Relaxed structures: R-3m Bi(01-12) on Pnma NiSi(011)

6 cells of Bi(01-12) on 4 of NiSi(011), with [20-2-1] along [01-1]; the film is strained by +4.8% and −2.8% in the plane and +0.0% along its normal. The learned potential PET-MAD placed the film on the substrate, for up to three pairs of terminations. DFT then relaxed up to 6 Å on each side of the interface, with the rest of the substrate held and the rest of the film rigid, and the same atoms of each slab alone.

The interface (Bi48Ni80Si80), relaxed in r2SCAN+rVV10:
208
Lattice="0 6.486 0 -20.4359 0 0 0 0 38.4" pbc="T T F"
Si -19.561 1.439 6.795
Si -14.452 1.439 6.795
Si -9.343 1.439 6.795
Si -4.234 1.439 6.795
Si -18.755 4.678 6.786
Si -13.646 4.678 6.786
Si -8.537 4.678 6.786
Si -3.428 4.678 6.786
Ni -17.882 0.145 7.518
Ni -12.773 0.145 7.518
Ni -7.664 0.145 7.518
Ni -2.555 0.145 7.518
Ni -15.328 3.39 7.517
Ni -10.219 3.39 7.517
Ni -5.11 3.39 7.517
Ni -0.001 3.39 7.517
Ni -17.95 2.756 7.764
Ni -12.841 2.756 7.764
Ni -7.732 2.756 7.764
Ni -2.623 2.756 7.764
Ni -20.366 5.998 7.757
Ni -15.257 5.998 7.757
Ni -10.148 5.998 7.757
Ni -5.039 5.998 7.757
Si -16.259 1.446 8.439
Si -11.15 1.446 8.439
Si -6.041 1.446 8.439
Si -0.932 1.446 8.439
Si -16.949 4.692 8.437
Si -11.84 4.692 8.437
Si -6.731 4.692 8.437
Si -1.622 4.692 8.437
Si -19.499 2.918 9.502
Si -14.39 2.918 9.502
Si -9.281 2.918 9.502
Si -4.172 2.918 9.502
Si -18.818 6.159 9.501
Si -13.709 6.159 9.501
Si -8.6 6.159 9.501
Si -3.491 6.159 9.501
Ni -17.829 1.607 10.235
Ni -12.72 1.607 10.235
Ni -7.611 1.607 10.235
Ni -2.502 1.607 10.235
Ni -15.379 4.851 10.235
Ni -10.27 4.851 10.235
Ni -5.161 4.851 10.235
Ni -0.052 4.851 10.235
Ni -20.409 1.036 10.562
Ni -15.3 1.036 10.562
Ni -10.191 1.036 10.562
Ni -5.082 1.036 10.562
Ni -17.907 4.28 10.565
Ni -12.798 4.28 10.565
Ni -7.689 4.28 10.565
Ni -2.58 4.28 10.565
Si -16.248 2.966 11.346
Si -11.139 2.966 11.346
Si -6.03 2.966 11.346
Si -0.921 2.966 11.346
Si -16.959 6.21 11.345
Si -11.85 6.21 11.345
Si -6.741 6.21 11.345
Si -1.632 6.21 11.345
Si -18.796 1.331 12.288
Si -13.687 1.331 12.288
Si -8.578 1.331 12.288
Si -3.469 1.331 12.288
Si -19.522 4.574 12.288
Si -14.413 4.574 12.288
Si -9.304 4.574 12.288
Si -4.195 4.574 12.288
Ni -15.368 0.033 13.064
Ni -10.259 0.033 13.064
Ni -5.15 0.033 13.064
Ni -0.041 0.033 13.064
Ni -17.84 3.276 13.064
Ni -12.731 3.276 13.064
Ni -7.622 3.276 13.064
Ni -2.513 3.276 13.064
Ni -20.395 2.69 13.414
Ni -15.286 2.69 13.414
Ni -10.177 2.69 13.414
Ni -5.068 2.69 13.414
Ni -17.922 5.933 13.414
Ni -12.813 5.933 13.414
Ni -7.704 5.933 13.414
Ni -2.595 5.933 13.414
Si -16.967 1.392 14.191
Si -11.858 1.392 14.191
Si -6.749 1.392 14.191
Si -1.64 1.392 14.191
Si -16.241 4.635 14.191
Si -11.132 4.635 14.191
Si -6.023 4.635 14.191
Si -0.914 4.635 14.191
Si -13.688 3.025 15.144
Si -3.47 3.025 15.139
Si -14.409 6.273 15.144
Si -4.19 6.268 15.138
Si -18.799 3.038 15.162
Si -8.587 3.035 15.165
Si -19.51 6.282 15.163
Si -9.303 6.277 15.165
Ni -15.361 1.727 15.906
Ni -5.141 1.724 15.89
Ni -0.037 1.726 15.947
Ni -12.74 4.967 15.907
Ni -2.519 4.966 15.891
Ni -10.257 1.719 15.963
Ni -17.84 4.968 15.954
Ni -7.628 4.967 15.953
Ni -12.819 1.132 16.271
Ni -2.6 1.135 16.256
Ni -17.922 1.165 16.276
Ni -7.708 1.162 16.264
Ni -20.391 4.408 16.264
Ni -15.279 4.382 16.26
Ni -10.18 4.4 16.264
Ni -5.059 4.379 16.259
Si -11.855 3.087 17.02
Si -6.703 3.074 17.044
Si -1.629 3.091 17.012
Si -16.253 6.335 17.028
Si -6.027 6.337 17.005
Si -0.958 6.318 17.045
Si -16.922 3.08 17.051
Si -11.174 6.31 17.073
Si -14.421 1.437 18.023
Si -4.181 1.45 17.998
Si -13.702 4.689 18.015
Si -3.467 4.692 17.999
Si -19.512 1.418 18.069
Si -9.294 1.406 18.084
Si -18.807 4.665 18.077
Si -8.6 4.657 18.068
Ni -7.57 0.12 18.726
Ni -10.31 3.358 18.74
Ni -0.088 3.368 18.739
Ni -17.801 0.131 18.775
Ni -2.511 0.139 18.841
Ni -5.14 3.376 18.836
Ni -12.739 0.134 18.859
Ni -15.369 3.366 18.854
Ni -17.889 2.723 19.029
Ni -7.664 2.721 19.035
Ni -12.813 2.774 19.048
Ni -2.584 2.785 19.039
Ni -20.431 5.972 19.039
Ni -5.069 6.023 19.027
Ni -15.302 6.027 19.059
Ni -10.207 5.958 19.084
Si -11.096 1.474 19.799
Si -5.963 1.455 19.843
Si -0.87 1.479 19.792
Si -16.996 4.722 19.779
Si -6.782 4.719 19.761
Si -16.203 1.461 19.922
Si -11.926 4.694 19.861
Si -1.696 4.705 19.853
Bi -14.126 3.031 21.414
Bi -3.894 3.09 21.366
Bi -13.953 6.268 21.363
Bi -3.752 6.329 21.352
Bi -10.262 5.174 22.093
Bi -17.928 1.514 22.156
Bi -7.473 1.841 22.196
Bi -0.114 5.098 22.172
Bi -0.656 2.048 22.427
Bi -10.554 2.097 22.388
Bi -17.526 4.521 22.401
Bi -7.174 5.26 22.37
Bi -17.381 1.476 25.391
Bi -13.694 1.838 25.448
Bi -6.843 1.871 25.429
Bi -3.833 1.908 25.41
Bi -13.99 4.929 25.441
Bi -0.543 5.022 25.402
Bi -3.538 5.233 25.419
Bi -10.325 5.043 25.483
Bi -20.385 1.605 25.556
Bi -10.702 1.656 25.555
Bi -16.969 4.896 25.575
Bi -7.31 4.925 25.57
Bi -17.099 1.859 28.737
Bi -10.287 1.859 28.737
Bi -3.475 1.859 28.737
Bi -13.693 5.102 28.737
Bi -6.881 5.102 28.737
Bi -0.069 5.102 28.737
Bi -14.037 1.719 28.756
Bi -7.225 1.719 28.756
Bi -0.413 1.719 28.756
Bi -17.443 4.962 28.756
Bi -10.631 4.962 28.756
Bi -3.819 4.962 28.756
Bi -17.415 1.754 31.78
Bi -10.603 1.754 31.78
Bi -3.791 1.754 31.78
Bi -13.622 1.884 31.82
Bi -6.81 1.884 31.82
Bi 0.002 1.884 31.82
Bi -14.009 4.997 31.78
Bi -7.197 4.997 31.78
Bi -0.385 4.997 31.78
Bi -17.028 5.127 31.82
Bi -10.216 5.127 31.82
Bi -3.404 5.127 31.82

The strained slab of R-3m Bi(01-12) alone (Bi48), relaxed in r2SCAN+rVV10:
48
Lattice="0 6.486 0 -20.4359 0 0 0 0 23.04" pbc="T T F"
Bi -14.411 1.423 6.775
Bi -17.407 1.522 6.76
Bi -10.629 1.793 6.774
Bi -7.632 1.795 6.77
Bi -0.855 2.075 6.754
Bi -3.851 2.164 6.781
Bi -14 4.805 6.768
Bi -17.864 4.927 6.764
Bi -11.007 4.858 6.774
Bi -7.256 5.215 6.778
Bi -0.402 5.158 6.769
Bi -4.263 5.269 6.763
Bi -13.995 1.576 9.847
Bi -10.972 1.633 9.829
Bi -17.825 1.67 9.807
Bi -0.393 1.923 9.812
Bi -7.242 1.965 9.838
Bi -4.22 2.021 9.84
Bi -14.379 4.688 9.819
Bi -17.406 4.777 9.822
Bi -10.621 5.038 9.845
Bi -7.594 5.047 9.837
Bi -0.815 5.302 9.816
Bi -3.841 5.393 9.826
Bi -17.188 1.883 13.241
Bi -10.376 1.883 13.241
Bi -3.564 1.883 13.241
Bi -13.782 5.126 13.241
Bi -6.97 5.126 13.241
Bi -0.158 5.126 13.241
Bi -14.126 1.742 13.26
Bi -7.314 1.742 13.26
Bi -0.502 1.742 13.26
Bi -17.532 4.985 13.26
Bi -10.72 4.985 13.26
Bi -3.908 4.985 13.26
Bi -17.504 1.777 16.284
Bi -10.692 1.777 16.284
Bi -3.88 1.777 16.284
Bi -13.711 1.907 16.324
Bi -6.899 1.907 16.324
Bi -0.087 1.907 16.324
Bi -14.098 5.02 16.284
Bi -7.286 5.02 16.284
Bi -0.474 5.02 16.284
Bi -17.117 5.15 16.324
Bi -10.305 5.15 16.324
Bi -3.493 5.15 16.324
